Relaxed structures: P4mm BaTiO3(110) on P21/c Ca3WO6(010)

2 cells of BaTiO3(110) on 1 of Ca3WO6(010), with [1-10] along [100]; the film is strained by −1.2% and −2.0% in the plane and +1.5% along its normal. The learned potential PET-MAD placed the film on the substrate, for up to three pairs of terminations. DFT then relaxed up to 6 Å on each side of the interface, with the rest of the substrate held and the rest of the film rigid, and the same atoms of each slab alone.

The interface (14 Ba, 21 Ca, 84 O, 14 Ti and 7 W atoms), relaxed in r2SCAN+rVV10:
140
Lattice="5.5181 0 0 -0.049 7.967 0 0 0 53.76" pbc="T T F"
O 0.606 3.938 7.15
O 1.23 0.203 7.237
O 3.312 1.771 7.687
Ca 2.671 3.963 7.827
Ca 0.148 5.954 7.873
Ca -0.004 2.08 8.138
W 2.682 0.155 8.336
O 2.414 6.21 8.315
O 4.418 7.691 8.862
O 4.513 4.571 9.426
O 1.937 0.573 9.917
O 1.608 3.686 9.943
O 4.903 2.21 10.567
Ca 2.814 5.79 10.662
W -0.005 3.988 10.914
Ca 5.451 0.039 10.957
O 0.58 5.817 11.232
Ca 2.705 2.197 11.383
O 3.951 4.345 12.022
O 3.631 7.401 12.261
O 0.896 3.417 12.563
O 1.186 0.404 12.849
Ca 5.389 6.024 13.517
O 3.387 1.795 13.554
W 2.759 0 13.865
Ca 2.735 3.983 13.865
Ca 0.08 1.944 14.213
O 2.082 6.172 14.176
O 4.283 7.563 14.881
O 4.573 4.55 15.167
O 1.838 0.566 15.469
O 1.548 3.579 15.755
Ca 2.815 5.927 16.423
O 4.866 2.189 16.459
Ca 0 0 16.771
W -0.025 3.983 16.771
Ca 2.654 2.04 17.118
O 0.604 5.778 17.082
O 3.921 4.388 17.786
O 3.631 7.401 18.073
O 0.896 3.417 18.375
O 1.186 0.404 18.661
Ca 5.389 6.024 19.329
O 3.387 1.795 19.365
W 2.759 0 19.676
Ca 2.735 3.983 19.676
Ca 0.08 1.944 20.024
O 2.082 6.172 19.988
O 4.283 7.563 20.692
O 4.573 4.55 20.978
O 1.844 0.555 21.287
O 1.532 3.595 21.551
Ca 2.791 5.9 22.221
O 4.87 2.159 22.256
W 5.482 3.979 22.597
Ca -0.032 7.926 22.579
Ca 2.658 2.065 22.883
O 0.592 5.743 22.998
O 3.849 4.327 23.51
O 3.671 7.416 23.887
O 0.842 3.346 24.168
O 1.218 0.455 24.409
O 3.305 1.792 25.256
Ca 2.702 3.976 25.358
W 2.689 7.927 25.382
Ca 5.443 5.945 25.564
O 2.198 6.131 25.64
Ca 0.033 1.96 25.867
O 4.17 7.768 26.668
O 4.364 4.145 26.852
O 1.484 0.262 26.97
O 1.409 3.763 27.101
O 5.431 1.958 28.319
Ti 0.058 3.989 28.259
Ba 2.809 5.939 28.333
O 0.118 6.037 28.254
Ba 2.826 2.014 28.402
Ti 0.091 7.954 28.406
O 1.409 0.032 29.746
O 4.13 7.931 29.722
O 1.411 3.997 29.836
O 4.151 4.034 29.787
Ba 0.069 2.008 31.186
O 2.819 2.013 31.18
Ti 2.842 3.926 31.162
Ba 0.049 5.932 31.191
O 2.769 6.037 31.197
Ti 2.851 7.905 31.218
O 1.427 0.023 32.614
O 4.186 0.02 32.574
O 1.41 4 32.649
O 4.161 4.01 32.603
O 0.016 2.04 34.034
Ba 2.839 1.972 34.032
Ti 0.133 3.919 34.031
O -0.008 6.023 34.034
Ba 2.815 5.956 34.032
Ti 0.109 7.902 34.031
O 1.406 0.023 35.441
O 1.382 4.007 35.441
O 4.165 0.023 35.483
O 4.141 4.007 35.483
Ba 0.08 1.972 36.886
O 2.775 2.04 36.888
Ti 2.892 3.919 36.885
Ba 0.056 5.956 36.886
O 2.751 6.023 36.888
Ti 2.868 7.902 36.885
O 1.406 0.023 38.337
O 4.166 0.023 38.296
O 1.381 4.007 38.337
O 4.141 4.007 38.296
O 0.016 2.04 39.742
Ba 2.839 1.972 39.74
Ti 0.133 3.919 39.739
O -0.008 6.023 39.742
Ba 2.815 5.956 39.74
Ti 0.109 7.902 39.739
O 1.406 0.023 41.15
O 1.382 4.007 41.15
O 4.165 0.023 41.191
O 4.141 4.007 41.191
Ba 0.066 1.975 42.558
O 2.789 2.038 42.608
Ti 2.897 3.916 42.613
Ba 0.042 5.959 42.558
O 2.764 6.021 42.608
Ti 2.873 7.899 42.613
O 1.382 0.019 43.937
O 1.357 4.002 43.937
O 4.073 0.027 44.083
O 4.049 4.011 44.083
Ti 0.239 3.963 45.346
Ti 0.214 7.946 45.346
O 5.436 2.017 45.437
O 5.412 6.001 45.437
Ba 2.798 1.994 45.601
Ba 2.774 5.978 45.601
O 1.457 0.019 46.621
O 1.433 4.003 46.621

The strained slab of P4mm BaTiO3(110) alone (14 Ba, 42 O and 14 Ti atoms), relaxed in r2SCAN+rVV10:
70
Lattice="5.5181 0 0 -0.049 7.967 0 0 0 33.6" pbc="T T F"
O 1.464 0.013 7.077
O 1.44 3.997 7.077
Ba 2.796 1.994 8.107
Ba 2.772 5.978 8.105
O 5.436 2.008 8.256
Ti 0.235 3.971 8.338
O 5.412 5.992 8.256
Ti 0.21 7.955 8.338
O 4.066 0.02 9.603
O 4.042 4.004 9.603
O 1.371 0.015 9.757
O 1.347 3.999 9.757
Ba 0.056 1.974 11.118
O 2.783 2.033 11.08
Ti 2.889 3.914 11.08
Ba 0.031 5.957 11.118
O 2.759 6.016 11.08
Ti 2.865 7.897 11.08
O 4.179 0.018 12.478
O 4.155 4.001 12.478
O 1.413 0.018 12.554
O 1.389 4.002 12.554
O 0.013 2.036 13.947
Ba 2.836 1.969 13.944
Ti 0.129 3.915 13.943
O -0.012 6.019 13.947
Ba 2.811 5.952 13.944
Ti 0.105 7.899 13.943
O 1.403 0.02 15.354
O 4.161 0.02 15.395
O 1.378 4.003 15.354
O 4.137 4.003 15.395
Ba 0.077 1.969 16.798
O 2.772 2.036 16.801
Ti 2.888 3.915 16.797
Ba 0.052 5.952 16.798
O 2.747 6.019 16.801
Ti 2.864 7.899 16.797
O 1.402 0.02 18.249
O 4.162 0.02 18.208
O 1.378 4.003 18.249
O 4.137 4.003 18.208
O 0.013 2.036 19.655
Ba 2.836 1.969 19.652
Ti 0.129 3.915 19.651
O -0.012 6.019 19.655
Ba 2.811 5.952 19.652
Ti 0.105 7.899 19.651
O 1.403 0.02 21.062
O 4.161 0.02 21.103
O 1.378 4.003 21.062
O 4.137 4.003 21.103
Ba 0.062 1.972 22.47
O 2.785 2.034 22.521
Ti 2.894 3.912 22.525
Ba 0.038 5.955 22.47
O 2.761 6.018 22.521
Ti 2.869 7.896 22.525
O 1.378 0.015 23.849
O 1.354 3.999 23.849
O 4.07 0.024 23.995
O 4.045 4.007 23.995
O 5.432 2.014 25.35
Ti 0.235 3.959 25.258
O 5.408 5.997 25.35
Ti 0.21 7.943 25.258
Ba 2.794 1.991 25.513
Ba 2.77 5.974 25.513
O 1.453 0.015 26.534
O 1.429 3.999 26.534

The interface (14 Ba, 21 Ca, 84 O, 14 Ti and 7 W atoms), relaxed in r2SCAN+rVV10:
140
Lattice="5.5181 0 0 -0.049 7.967 0 0 0 53.76" pbc="T T F"
O 3.749 7.2 6.799
O 1.146 0.306 7.318
O 3.401 1.782 7.942
Ca -0.034 6.349 8.081
W 2.743 7.961 8.057
Ca 2.848 3.916 8.387
O 2.144 6.034 8.492
Ca 0.05 1.694 8.778
O 4.71 4.478 9.404
O 4.231 7.63 9.375
O 1.778 0.382 9.888
O 1.512 3.42 10.068
Ca 2.775 6.134 10.712
O 4.821 2.172 10.908
W 5.488 3.963 11.142
Ca 5.458 7.935 11.208
Ca 2.615 1.905 11.445
O 0.619 5.74 11.425
O 3.917 4.434 12.076
O 3.631 7.401 12.441
O 0.896 3.417 12.743
O 1.186 0.404 13.03
O 3.387 1.795 13.734
Ca 5.389 6.024 13.698
W 2.759 0 14.045
Ca 2.735 3.983 14.045
Ca 0.08 1.944 14.393
O 2.082 6.172 14.356
O 4.283 7.563 15.061
O 4.573 4.55 15.347
O 1.838 0.566 15.649
O 1.548 3.579 15.935
O 4.866 2.189 16.64
Ca 2.815 5.927 16.603
Ca 0 0 16.951
W -0.025 3.983 16.951
Ca 2.654 2.04 17.299
O 0.604 5.778 17.262
O 3.921 4.388 17.967
O 3.631 7.401 18.253
O 0.896 3.417 18.555
O 1.186 0.404 18.841
O 3.387 1.795 19.546
Ca 5.389 6.024 19.509
W 2.759 0 19.857
Ca 2.735 3.983 19.857
Ca 0.08 1.944 20.204
O 2.082 6.172 20.168
O 4.283 7.563 20.872
O 4.573 4.55 21.159
O 1.841 0.609 21.432
O 1.565 3.663 21.745
Ca 2.787 5.771 22.361
O 4.977 2.188 22.5
Ca -0.007 7.944 22.702
W 5.49 4.021 22.819
Ca 2.67 2.18 23.007
O 0.596 5.812 23.028
O 3.943 4.314 23.844
O 3.674 7.1 23.986
O 0.974 3.613 24.429
O 1.339 0.292 24.515
O 3.425 1.751 25.032
Ca 0.127 6.063 25.344
W 2.968 7.928 25.439
Ca 0.17 1.841 25.674
Ca 3.058 3.709 26.233
O 4.581 7.844 26.277
O 2.092 6.606 26.468
O 1.837 1.822 27.242
O 4.527 5.452 27.254
O 4.454 2.3 27.469
Ti 3.151 1.791 28.633
O 2.848 4.055 28.605
Ti 3.334 5.854 28.641
Ba 0.402 7.893 28.648
O 3.179 7.885 28.712
Ba 0.365 3.833 28.857
O 4.471 5.86 30.044
O 1.746 1.887 30.14
O 1.672 5.977 30.083
O 4.506 1.944 30.174
Ti 0.43 1.83 31.531
Ba 3.153 3.866 31.533
O 0.379 3.958 31.55
Ti 0.482 5.853 31.545
O 0.313 7.907 31.536
Ba 3.134 7.878 31.53
O 1.745 1.923 32.946
O 1.723 5.921 32.928
O 4.513 1.932 32.992
O 4.469 5.911 32.963
Ti 3.241 1.844 34.379
Ba 0.405 3.881 34.38
O 3.1 3.948 34.382
Ti 3.217 5.827 34.379
Ba 0.381 7.864 34.38
O 3.075 7.931 34.382
O 1.731 1.932 35.831
O 4.49 1.932 35.79
O 1.706 5.915 35.831
O 4.466 5.915 35.79
Ti 0.482 1.844 37.233
O 0.341 3.948 37.236
Ba 3.164 3.881 37.234
Ti 0.458 5.827 37.233
O 0.316 7.931 37.236
Ba 3.14 7.864 37.234
O 1.731 1.932 38.644
O 1.707 5.915 38.644
O 4.49 1.932 38.685
O 4.465 5.915 38.685
Ti 3.241 1.844 40.087
Ba 0.405 3.881 40.088
O 3.1 3.948 40.09
Ti 3.217 5.827 40.087
Ba 0.381 7.864 40.088
O 3.075 7.931 40.09
O 1.731 1.932 41.539
O 4.49 1.932 41.498
O 1.706 5.915 41.539
O 4.466 5.915 41.498
Ba 3.15 3.884 42.906
Ba 3.125 7.867 42.906
Ti 0.488 1.841 42.961
O 0.355 3.946 42.957
Ti 0.463 5.824 42.961
O 0.33 7.93 42.957
O 4.466 1.927 44.285
O 4.441 5.911 44.285
O 1.639 1.936 44.431
O 1.614 5.919 44.431
Ti 3.347 1.888 45.694
Ti 3.322 5.871 45.694
O 3.002 3.926 45.786
O 2.977 7.909 45.786
Ba 0.364 3.903 45.949
Ba 0.339 7.886 45.949
O 4.541 1.927 46.97
O 4.516 5.911 46.97
